Relaxed structures: Pm-3m PrCd(100) on Fm-3m NaCl(100)

5 cells of PrCd(100) on 5 of NaCl(100), with [01-2] along [01-3]; the film is strained by +2.0% and +2.0% in the plane and −4.0% along its normal. The learned potential PET-MAD placed the film on the substrate, for up to three pairs of terminations. DFT then relaxed up to 6 Å on each side of the interface, with the rest of the substrate held and the rest of the film rigid, and the same atoms of each slab alone.

The interface (15 Cd, 35 Cl, 35 Na and 15 Pr atoms), relaxed in r2SCAN+rVV10:
100
Lattice="3.9255 7.8509 0 -7.8509 3.9255 0 0 0 43.2" pbc="T T F"
Cl -1.96 1.96 6.938
Cl -5.885 5.886 6.938
Cl -1.96 5.886 6.938
Cl 1.966 5.886 6.938
Cl -1.96 9.811 6.938
Na -7.848 3.925 7.045
Na -3.922 3.925 7.045
Na 0.003 3.924 7.045
Na -3.922 7.85 7.045
Na 0.003 7.85 7.045
Na -1.952 1.968 9.752
Cl -7.848 3.925 9.784
Cl -3.923 3.925 9.784
Cl 0.002 3.925 9.784
Na -5.877 5.893 9.752
Na -1.952 5.893 9.752
Na 1.974 5.893 9.752
Cl -3.923 7.85 9.784
Cl 0.003 7.85 9.784
Na -1.952 9.819 9.752
Na 0 0 12.551
Cl -1.963 1.963 12.551
Na -3.926 3.925 12.551
Na 0 3.925 12.551
Cl -5.888 5.888 12.551
Cl -1.963 5.888 12.551
Cl 1.963 5.888 12.551
Na -3.925 7.851 12.551
Na 0 7.851 12.551
Cl -1.963 9.814 12.551
Cl 0 0 15.326
Na -1.963 1.963 15.326
Cl -3.926 3.925 15.326
Cl 0 3.925 15.326
Na -5.888 5.888 15.326
Na -1.963 5.888 15.326
Na 1.963 5.888 15.326
Cl -3.925 7.851 15.326
Cl 0 7.851 15.326
Na -1.963 9.814 15.326
Na 0 0 18.102
Cl -1.963 1.963 18.102
Na -3.926 3.925 18.102
Na 0 3.925 18.102
Cl -5.888 5.888 18.102
Cl -1.963 5.888 18.102
Cl 1.963 5.888 18.102
Na -3.925 7.851 18.102
Na 0 7.851 18.102
Cl -1.963 9.814 18.102
Na -1.966 1.96 20.925
Cl -3.94 3.937 20.877
Cl 0.016 3.927 20.878
Na -5.908 5.877 20.904
Na -1.963 5.862 20.902
Na 1.952 5.896 20.89
Cl -3.929 7.845 20.939
Cl -0.023 7.836 20.876
Na -1.95 9.812 20.889
Cl -3.922 11.75 20.875
Cl -1.958 1.964 23.64
Na -3.935 3.963 23.65
Na -0.063 7.842 23.639
Na -3.949 11.703 23.634
Na 0.058 3.904 23.654
Cl -5.983 5.84 23.746
Cl -1.952 5.778 23.744
Cl 1.914 5.963 23.723
Na -3.928 7.851 23.693
Cl -1.878 9.827 23.723
Pr -1.749 4.749 26.781
Pr -7.025 5.525 26.802
Pr 1.644 6.821 26.772
Pr -1.034 9.985 26.759
Pr -4.017 7.743 27.247
Cd -2.072 1.863 28.492
Cd 0.928 4.254 28.644
Cd -4.41 4.805 28.592
Cd -1.071 7.34 28.605
Cd -3.585 10.654 28.658
Pr 0.711 1.519 30.474
Pr -1.7 4.615 30.485
Pr 1.536 6.96 30.485
Pr -4.004 7.727 30.456
Pr -0.878 10.058 30.491
Cd -2.044 1.861 32.313
Cd 1.096 4.216 32.313
Cd -4.4 5.001 32.313
Cd -1.259 7.356 32.313
Cd -3.614 10.497 32.313
Pr 0.703 1.457 34.258
Pr -1.652 4.597 34.258
Pr 1.488 6.953 34.258
Pr -4.008 7.738 34.258
Pr -0.867 10.093 34.258
Cd -2.043 1.85 36.056
Cd 1.098 4.205 36.056
Cd -4.398 4.99 36.056
Cd -1.257 7.345 36.056
Cd -3.613 10.486 36.056

The strained slab of Pm-3m PrCd(100) alone (15 Cd and 15 Pr atoms), relaxed in r2SCAN+rVV10:
30
Lattice="3.9255 7.8509 0 -7.8509 3.9255 0 0 0 22.4" pbc="T T F"
Pr 0.675 1.426 6.732
Pr -1.676 4.566 6.731
Pr 1.458 6.925 6.73
Pr -4.036 7.708 6.726
Pr -0.894 10.068 6.73
Cd -2.073 1.821 8.429
Cd 1.073 4.176 8.428
Cd -4.424 4.965 8.426
Cd -1.291 7.318 8.424
Cd -3.644 10.452 8.424
Pr 0.676 1.427 10.311
Pr -1.678 4.57 10.312
Pr 1.459 6.925 10.312
Pr -4.034 7.71 10.316
Pr -0.895 10.066 10.312
Cd -2.072 1.823 12.153
Cd 1.068 4.178 12.153
Cd -4.428 4.963 12.153
Cd -1.287 7.318 12.153
Cd -3.642 10.459 12.153
Pr 0.675 1.419 14.098
Pr -1.68 4.559 14.098
Pr 1.46 6.915 14.098
Pr -4.036 7.7 14.098
Pr -0.895 10.055 14.098
Cd -2.071 1.812 15.897
Cd 1.07 4.167 15.897
Cd -4.426 4.952 15.897
Cd -1.286 7.307 15.897
Cd -3.641 10.448 15.897

The interface (15 Cd, 35 Cl, 35 Na and 15 Pr atoms), relaxed in r2SCAN+rVV10:
100
Lattice="3.9255 7.8509 0 -7.8509 3.9255 0 0 0 43.2" pbc="T T F"
Cl -1.96 1.96 7.052
Cl -5.885 5.886 7.052
Cl -1.96 5.886 7.052
Cl 1.966 5.886 7.052
Cl -1.96 9.811 7.052
Na -7.848 3.925 7.158
Na -3.922 3.925 7.158
Na 0.003 3.924 7.158
Na -3.922 7.85 7.158
Na 0.003 7.85 7.158
Na -1.952 1.968 9.866
Cl -7.848 3.925 9.897
Cl -3.923 3.925 9.897
Cl 0.002 3.925 9.897
Na -5.877 5.893 9.866
Na -1.952 5.893 9.866
Na 1.974 5.893 9.866
Cl -3.923 7.85 9.897
Cl 0.003 7.85 9.897
Na -1.952 9.819 9.866
Na 0 0 12.664
Cl -1.963 1.963 12.664
Na -3.926 3.925 12.664
Na 0 3.925 12.664
Cl -5.888 5.888 12.664
Cl -1.963 5.888 12.664
Cl 1.963 5.888 12.664
Na -3.925 7.851 12.664
Na 0 7.851 12.664
Cl -1.963 9.814 12.664
Cl 0 0 15.44
Na -1.963 1.963 15.44
Cl -3.926 3.925 15.44
Cl 0 3.925 15.44
Na -5.888 5.888 15.44
Na -1.963 5.888 15.44
Na 1.963 5.888 15.44
Cl -3.925 7.851 15.44
Cl 0 7.851 15.44
Na -1.963 9.814 15.44
Na 0 0 18.216
Cl -1.963 1.963 18.216
Na -3.926 3.925 18.216
Na 0 3.925 18.216
Cl -5.888 5.888 18.216
Cl -1.963 5.888 18.216
Cl 1.963 5.888 18.216
Na -3.925 7.851 18.216
Na 0 7.851 18.216
Cl -1.963 9.814 18.216
Cl 0.006 0.015 21.002
Na -1.966 1.964 20.986
Cl -3.917 3.931 21.002
Cl 0 3.931 21.016
Na -5.878 5.894 20.984
Na -1.966 5.903 20.996
Na 1.968 5.903 20.994
Cl -3.929 7.863 21.005
Cl 0.001 7.855 21.007
Na -1.959 9.82 21.02
Cl -1.973 1.962 23.794
Na -3.903 3.922 23.774
Na 0.001 3.949 23.774
Na -7.816 3.955 23.769
Cl -5.864 5.889 23.788
Cl -1.98 5.921 23.798
Cl 1.984 5.926 23.792
Na -0.015 7.842 23.793
Na -3.941 7.899 23.786
Cl -1.951 9.831 23.821
Cd -2.787 1.748 26.694
Cd -5.419 5.192 26.704
Cd -2.268 7.041 26.748
Cd 2.986 6.453 26.768
Cd 0.124 4.133 27.109
Pr -1.853 10.026 28.276
Pr -0.249 1.295 28.644
Pr -2.743 4.457 28.622
Pr 0.431 6.968 28.656
Pr -4.918 7.698 28.672
Cd 0.084 4.132 30.492
Cd -3.099 1.799 30.571
Cd -5.417 4.845 30.567
Cd -2.238 7.324 30.562
Cd -4.546 10.392 30.556
Pr -0.295 1.38 32.377
Pr -2.651 4.521 32.377
Pr 0.49 6.876 32.377
Pr -5.006 7.661 32.377
Pr -1.866 10.016 32.377
Cd -3.042 1.772 34.358
Cd 0.099 4.127 34.358
Cd -5.397 4.912 34.358
Cd 3.239 6.482 34.358
Cd -2.257 7.267 34.358
Pr -0.294 1.374 36.074
Pr -2.649 4.515 36.074
Pr 0.491 6.87 36.074
Pr -5.004 7.655 36.074
Pr -1.864 10.01 36.074

The strained slab of Pm-3m PrCd(100) alone (15 Cd and 15 Pr atoms), relaxed in r2SCAN+rVV10:
30
Lattice="3.9255 7.8509 0 -7.8509 3.9255 0 0 0 22.4" pbc="T T F"
Cd -3.038 1.793 6.588
Cd 0.102 4.148 6.588
Cd -5.393 4.933 6.588
Cd 3.243 6.503 6.588
Cd -2.253 7.288 6.588
Pr -0.291 1.4 8.372
Pr -2.646 4.54 8.372
Pr 0.494 6.896 8.372
Pr -5.001 7.681 8.372
Pr -1.861 10.036 8.372
Cd -3.039 1.795 10.328
Cd 0.102 4.15 10.328
Cd -5.394 4.936 10.328
Cd 3.242 6.506 10.328
Cd -2.254 7.291 10.328
Pr -0.292 1.402 12.175
Pr -2.647 4.543 12.175
Pr 0.493 6.898 12.175
Pr -5.003 7.683 12.175
Pr -1.862 10.038 12.175
Cd -3.038 1.794 14.156
Cd 0.102 4.149 14.156
Cd -5.394 4.934 14.156
Cd 3.242 6.504 14.156
Cd -2.253 7.289 14.156
Pr -0.29 1.396 15.872
Pr -2.646 4.537 15.872
Pr 0.495 6.892 15.872
Pr -5.001 7.677 15.872
Pr -1.861 10.032 15.872
